Relaxed structures: Pmc21 AlGaN2(010) [wurtzite (10-10)] on Imma Zn2SnO4(101) [spinel (111)]

4 cells of AlGaN2(010) on 2 of Zn2SnO4(101), with [101] along [1-1-1]; the film is strained by +3.5% and −0.8% in the plane and −0.5% along its normal. The learned potential PET-MAD placed the film on the substrate, for up to three pairs of terminations. DFT then relaxed up to 6 Å on each side of the interface, with the rest of the substrate held and the rest of the film rigid, and the same atoms of each slab alone.

The interface (32 Al, 32 Ga, 64 N, 80 O, 20 Sn and 40 Zn atoms), relaxed in r2SCAN+rVV10:
268
Lattice="-2.939 5.3651 0 -9.2958 -5.3651 0 0 0 60.48" pbc="T T F"
Zn -8.636 -0.339 7.803
Zn -8.955 -3.844 8.639
Zn -5.716 1.658 8.615
O -8.888 -1.935 8.721
O -10.181 0.592 8.696
O -7.394 0.719 8.686
O -4.175 0.649 8.824
O -5.74 3.475 8.807
O -1.223 0.619 8.861
O -2.545 3.327 8.896
O -5.854 -1.99 8.957
Zn -4.16 4.213 9.782
Sn -4.255 -1.083 9.897
Sn -2.668 1.545 9.901
Sn -10.418 -1.152 9.994
Sn -8.783 1.63 9.976
Zn -7.268 -1.124 10.143
O -8.858 -0.188 11.033
O -10.462 -2.86 11.143
O -2.789 -0.178 11.103
O -7.302 2.487 11.13
O -4.04 2.52 11.115
O -7.276 -2.903 11.16
O -11.836 -0.321 11.153
O -5.735 -0.325 11.172
Zn -5.608 1.558 11.75
Zn -8.883 -3.858 11.781
Zn -5.777 -1.985 12.434
Zn -2.704 3.379 12.396
Zn -8.966 -0.125 13.123
Zn -2.848 -0.125 13.123
O -8.915 -3.779 13.742
O -10.571 -1.108 13.731
O -7.317 -1.101 13.735
O -4.454 -1.108 13.731
O -5.736 1.586 13.742
O -8.874 1.756 13.731
O -2.757 1.756 13.731
O -4.139 4.264 13.735
Zn -10.49 -2.845 14.89
Sn -7.432 -2.845 14.89
Sn -11.96 -0.163 14.89
Sn -5.843 -0.163 14.89
Zn -7.312 2.52 14.89
Sn -4.253 2.52 14.89
O -8.928 -2.082 16.048
O -5.949 -1.912 16.037
O -10.485 0.775 16.044
O -7.231 0.782 16.048
O -4.368 0.775 16.044
O -1.114 0.782 16.048
O -5.75 3.283 16.048
O -2.77 3.453 16.037
Zn -8.837 -0.201 16.657
Zn -2.72 -0.201 16.657
Zn -9.027 -3.712 17.351
Zn -5.848 1.653 17.351
Zn -6.038 -1.859 18.046
Zn -2.86 3.506 18.046
O -10.508 -2.835 18.659
O -7.644 -2.842 18.654
O -8.927 -0.148 18.665
O -2.809 -0.148 18.665
O -12.065 0.022 18.654
O -5.947 0.022 18.654
O -7.329 2.53 18.659
O -4.466 2.523 18.654
Sn -9.033 -1.897 19.813
Zn -10.502 0.786 19.813
Sn -7.444 0.786 19.813
Zn -4.385 0.786 19.813
Sn -1.326 0.786 19.813
Sn -5.854 3.468 19.813
O -9.139 -3.646 20.961
O -10.421 -0.952 20.971
O -7.558 -0.959 20.967
O -4.304 -0.952 20.971
O -8.94 1.549 20.971
O -2.822 1.549 20.971
O -5.96 1.719 20.961
O -4.379 4.406 20.967
Zn -5.91 -1.935 21.58
Zn -2.731 3.43 21.58
Zn -9.039 -0.081 22.274
Zn -2.921 -0.081 22.274
Zn -9.229 -3.593 22.969
Zn -6.05 1.772 22.969
O -5.999 -1.882 23.588
O -9.137 -1.712 23.577
O -3.02 -1.712 23.577
O -10.52 0.796 23.582
O -7.656 0.789 23.577
O -4.402 0.796 23.582
O -1.538 0.789 23.577
O -2.821 3.483 23.588
Sn -10.634 -0.949 24.736
Zn -7.575 -0.949 24.736
Sn -4.516 -0.949 24.736
Sn -9.044 1.734 24.736
Sn -2.927 1.734 24.736
Zn -4.397 4.417 24.736
O -10.748 -2.693 25.89
O -7.494 -2.686 25.895
O -12.13 -0.185 25.895
O -6.013 -0.185 25.895
O -9.151 -0.015 25.884
O -3.033 -0.015 25.884
O -7.57 2.672 25.89
O -4.316 2.679 25.895
Zn -5.89 1.688 26.416
Zn -9.101 -3.682 26.523
Zn -6.277 -1.72 27.159
Zn -2.928 3.549 27.232
Zn -9.279 -0.015 27.935
Zn -3.074 0.084 27.922
O -6.308 -3.431 28.442
O -4.786 -0.865 28.44
O -5.887 1.668 28.428
O -9.131 -3.641 28.49
O -7.56 -0.933 28.508
O -4.401 4.398 28.461
O -10.897 -0.934 28.576
O -3.068 1.949 28.557
Zn -7.489 2.62 28.958
Sn -7.746 -2.69 29.691
Sn -6.12 0.006 29.708
Sn -0.054 0.048 29.68
Sn -4.551 2.707 29.691
Zn -1.501 2.734 29.877
O -3.264 -1.81 30.442
O -7.664 1.032 30.455
O -9.213 -1.801 30.606
O -1.527 0.947 30.585
O -7.883 -4.378 30.988
O -6.312 -1.666 31.021
O -4.758 0.996 31.015
O -3.218 3.698 30.963
Zn -9.109 -0.044 31.293
Zn -2.964 -0.046 31.295
Zn -7.565 2.668 31.522
Ga -3.616 3.963 32.946
Ga -8.495 -4.027 32.973
Ga -6.874 -1.368 33.038
Ga -5.235 1.292 33.032
N -10.069 -3.087 33.137
N -8.488 -0.375 33.114
N -2.364 -0.439 33.103
N -6.876 2.259 33.218
N -6.971 -3.114 33.835
N -11.497 -0.425 33.817
N -3.783 2.243 33.835
Al -9.851 -1.444 33.854
Al -3.689 -1.411 33.949
N -5.376 -0.445 33.853
Al -2.087 1.268 33.852
Al -8.265 1.257 33.953
Al -7.606 -2.748 35.645
Al -12.117 -0.067 35.625
N -9.241 -1.752 35.651
N -3.108 -1.775 35.688
Al -5.998 -0.071 35.67
N -7.649 0.903 35.687
N -1.541 0.901 35.651
Al -4.39 2.613 35.65
N -7.838 -4.415 36.506
Ga -10.631 -2.759 36.549
N -6.243 -1.743 36.51
N -4.649 0.946 36.512
N -3.055 3.632 36.508
Ga -9.065 -0.076 36.575
Ga -2.922 -0.065 36.573
Ga -7.46 2.611 36.577
Ga -8.376 -4.095 38.376
N -10.094 -3.075 38.403
Ga -6.787 -1.413 38.376
N -8.505 -0.392 38.403
N -2.387 -0.392 38.403
Ga -5.197 1.27 38.376
N -6.915 2.29 38.403
Ga -3.608 3.952 38.376
N -6.974 -3.118 39.31
Al -9.842 -1.413 39.272
Al -3.725 -1.413 39.272
N -11.502 -0.436 39.31
N -5.385 -0.436 39.31
Al -8.253 1.27 39.272
Al -2.136 1.27 39.272
N -3.796 2.247 39.31
N -9.239 -1.776 41.027
N -3.122 -1.776 41.027
N -7.65 0.907 41.027
N -1.532 0.907 41.027
Al -7.58 -2.753 41.065
Al -12.108 -0.07 41.065
Al -5.991 -0.07 41.065
Al -4.402 2.612 41.065
N -7.831 -4.415 41.933
N -6.242 -1.732 41.933
N -4.652 0.951 41.933
N -3.063 3.633 41.933
Ga -10.641 -2.753 41.963
Ga -9.052 -0.07 41.963
Ga -2.935 -0.07 41.963
Ga -7.463 2.612 41.963
Ga -8.376 -4.095 43.783
N -10.094 -3.075 43.811
Ga -6.787 -1.413 43.783
N -8.505 -0.392 43.811
N -2.387 -0.392 43.811
Ga -5.197 1.27 43.783
N -6.915 2.29 43.811
Ga -3.608 3.952 43.783
N -6.974 -3.118 44.718
Al -9.842 -1.413 44.68
Al -3.725 -1.413 44.68
N -11.502 -0.436 44.718
N -5.385 -0.436 44.718
Al -8.253 1.27 44.68
Al -2.136 1.27 44.68
N -3.796 2.247 44.718
N -9.239 -1.776 46.435
N -3.122 -1.776 46.435
N -7.65 0.907 46.435
N -1.532 0.907 46.435
Al -7.58 -2.753 46.472
Al -12.108 -0.07 46.472
Al -5.991 -0.07 46.472
Al -4.402 2.612 46.472
N -7.831 -4.415 47.341
N -6.242 -1.732 47.341
N -4.652 0.951 47.341
N -3.063 3.633 47.341
Ga -10.641 -2.753 47.371
Ga -9.052 -0.07 47.371
Ga -2.935 -0.07 47.371
Ga -7.463 2.612 47.371
Ga -8.362 -4.102 49.199
N -10.088 -3.08 49.22
Ga -6.773 -1.419 49.199
N -8.499 -0.398 49.22
N -2.382 -0.398 49.22
Ga -5.183 1.263 49.199
N -6.91 2.285 49.22
Ga -3.594 3.946 49.199
Al -9.855 -1.405 50.039
Al -3.738 -1.405 50.039
Al -8.266 1.277 50.039
Al -2.149 1.277 50.039
N -6.976 -3.111 50.116
N -11.504 -0.429 50.116
N -5.386 -0.429 50.116
N -3.797 2.254 50.116
N -9.226 -1.778 51.859
N -3.108 -1.778 51.859
N -7.636 0.904 51.859
N -1.519 0.904 51.859
Al -7.563 -2.764 51.953
Al -12.091 -0.081 51.953
Al -5.974 -0.081 51.953
Al -4.385 2.602 51.953
Ga -4.679 -2.66 52.489
Ga -9.207 0.023 52.489
Ga -3.09 0.023 52.489
Ga -1.5 2.705 52.489
N -7.818 -4.425 52.693
N -6.229 -1.743 52.693
N -4.64 0.94 52.693
N -3.051 3.623 52.693

The strained slab of Pmc21 AlGaN2(010) [wurtzite (10-10)] alone (32 Al, 32 Ga and 64 N atoms), relaxed in r2SCAN+rVV10:
128
Lattice="-2.939 5.3651 0 -9.2958 -5.3651 0 0 0 33.6" pbc="T T F"
N -10.068 -3.093 6.978
N -8.479 -0.41 6.978
N -2.361 -0.41 6.978
N -6.89 2.272 6.978
Ga -8.518 -4.011 7.172
Ga -6.929 -1.328 7.172
Ga -5.34 1.354 7.172
Ga -3.751 4.037 7.172
Al -9.816 -1.43 7.711
Al -3.699 -1.43 7.711
Al -8.227 1.253 7.711
Al -2.11 1.253 7.711
N -6.953 -3.126 7.808
N -11.481 -0.444 7.808
N -5.364 -0.444 7.808
N -3.775 2.239 7.808
Al -7.587 -2.751 9.626
N -9.236 -1.773 9.557
N -3.119 -1.773 9.557
Al -12.116 -0.068 9.626
Al -5.998 -0.068 9.626
N -7.647 0.909 9.557
N -1.53 0.91 9.557
Al -4.409 2.614 9.626
N -7.824 -4.423 10.454
Ga -10.624 -2.763 10.471
N -6.234 -1.74 10.454
Ga -9.035 -0.08 10.471
Ga -2.918 -0.08 10.471
N -4.645 0.942 10.454
Ga -7.446 2.602 10.471
N -3.056 3.625 10.454
Ga -8.373 -4.097 12.304
N -10.091 -3.077 12.331
Ga -6.784 -1.415 12.304
N -8.502 -0.394 12.331
N -2.385 -0.394 12.331
Ga -5.195 1.268 12.304
N -6.913 2.289 12.331
Ga -3.606 3.95 12.304
N -6.972 -3.12 13.238
Al -9.84 -1.415 13.2
Al -3.723 -1.415 13.2
N -11.5 -0.438 13.238
N -5.382 -0.438 13.238
Al -8.251 1.268 13.2
Al -2.133 1.268 13.2
N -3.793 2.245 13.238
Al -7.578 -2.755 14.993
N -9.237 -1.778 14.955
N -3.119 -1.778 14.955
Al -12.106 -0.072 14.993
Al -5.988 -0.072 14.993
N -7.647 0.905 14.955
N -1.53 0.905 14.955
Al -4.399 2.61 14.993
N -7.829 -4.417 15.861
Ga -10.639 -2.755 15.891
N -6.239 -1.734 15.861
Ga -9.05 -0.072 15.891
Ga -2.932 -0.072 15.891
N -4.65 0.949 15.861
Ga -7.46 2.611 15.891
N -3.061 3.631 15.861
Ga -8.373 -4.097 17.711
N -10.091 -3.077 17.739
Ga -6.784 -1.415 17.711
N -8.502 -0.394 17.739
N -2.385 -0.394 17.739
Ga -5.195 1.268 17.711
N -6.913 2.289 17.739
Ga -3.606 3.95 17.711
N -6.972 -3.12 18.646
Al -9.84 -1.415 18.608
Al -3.723 -1.415 18.608
N -11.5 -0.438 18.646
N -5.382 -0.438 18.646
Al -8.251 1.268 18.608
Al -2.133 1.268 18.608
N -3.793 2.245 18.646
Al -7.578 -2.755 20.4
N -9.237 -1.778 20.363
N -3.119 -1.778 20.363
Al -12.106 -0.072 20.4
Al -5.988 -0.072 20.4
N -7.647 0.905 20.363
N -1.53 0.905 20.363
Al -4.399 2.61 20.4
N -7.829 -4.417 21.269
Ga -10.639 -2.755 21.299
N -6.239 -1.734 21.269
Ga -9.05 -0.072 21.299
Ga -2.932 -0.072 21.299
N -4.65 0.949 21.269
Ga -7.46 2.611 21.299
N -3.061 3.631 21.269
Ga -8.359 -4.104 23.127
N -10.086 -3.082 23.148
Ga -6.77 -1.421 23.127
N -8.496 -0.4 23.148
N -2.379 -0.4 23.148
Ga -5.181 1.261 23.127
N -6.907 2.283 23.148
Ga -3.592 3.944 23.127
N -6.973 -3.113 24.044
Al -9.853 -1.407 23.967
Al -3.736 -1.407 23.967
N -11.501 -0.43 24.044
N -5.384 -0.43 24.044
Al -8.264 1.275 23.967
Al -2.146 1.275 23.967
N -3.795 2.252 24.044
N -9.223 -1.78 25.787
N -3.106 -1.78 25.787
N -7.634 0.902 25.787
N -1.517 0.902 25.787
Al -7.561 -2.765 25.881
Al -12.089 -0.083 25.881
Al -5.972 -0.083 25.881
Al -4.382 2.6 25.881
Ga -4.676 -2.662 26.417
Ga -9.204 0.021 26.417
Ga -3.087 0.021 26.417
Ga -1.498 2.703 26.417
N -7.816 -4.427 26.621
N -6.227 -1.744 26.621
N -4.638 0.938 26.621
N -3.048 3.621 26.621
